Relaxed structures from a DFT study of gaseous Sn(allyl)2; name: bis(allyl)tin

They can include metastable forms and fragments. An ion may have rearranged or come apart. Learned potentials proposed many of the starting structures.

The neutral form of Sn(allyl)2 (6 C, 10 H and 1 Sn atoms, singlet), relaxed in ωB97X-D3(BJ):
17
pbc="F F F"
Sn 0.684 1.385 1.175
C 0.489 -2.182 -0.853
C 1.253 -1.424 -0.053
C 0.852 -0.829 1.25
H -0.525 -2.479 -0.561
H 0.858 -2.548 -1.816
H 2.268 -1.179 -0.399
H 1.625 -1.015 2.015
H -0.097 -1.251 1.619
C -1.668 1.577 0.715
C -1.045 1.006 -0.413
C 0.036 1.612 -1.096
H -2.407 0.992 1.269
H -1.765 2.665 0.792
H -1.174 -0.07 -0.572
H 0.072 2.702 -1.194
H 0.544 1.039 -1.876

The cation of Sn(allyl)2 (6 C, 10 H and 1 Sn atoms, charge +1, doublet), relaxed in ωB97X-D3(BJ):
17
pbc="F F F"
Sn 1.525 0.502 -0.42
C 0.738 -0.777 -2.318
C -0.378 -0.135 -1.765
C -0.387 1.264 -1.479
H 0.771 -1.867 -2.399
H 1.391 -0.229 -3.012
H -1.127 -0.764 -1.268
H 0.096 1.94 -2.198
H -1.241 1.697 -0.952
C -0.614 0.746 2.634
C -0.568 -0.268 1.69
C 0.584 -1.028 1.414
H -1.538 1.297 2.829
H 0.269 1.006 3.229
H -1.484 -0.493 1.132
H 0.512 -1.933 0.801
H 1.45 -0.958 2.083

The anion of Sn(allyl)2 (6 C, 10 H and 1 Sn atoms, charge -1, doublet), relaxed in ωB97X-D3(BJ):
17
pbc="F F F"
Sn 1.342 0.405 1.754
C 0.284 -2.096 -1.221
C 0.815 -2.124 0.019
C 0.261 -1.539 1.252
H 0.829 -2.494 -2.084
H -0.697 -1.646 -1.413
H 1.813 -2.577 0.124
H 0.443 -2.181 2.129
H -0.817 -1.325 1.172
C -1.49 2.678 0.011
C -0.781 1.551 -0.205
C 0.682 1.381 -0.178
H -2.585 2.669 0.037
H -0.991 3.637 0.2
H -1.353 0.627 -0.374
H 1.219 2.341 -0.259
H 1.025 0.691 -0.965
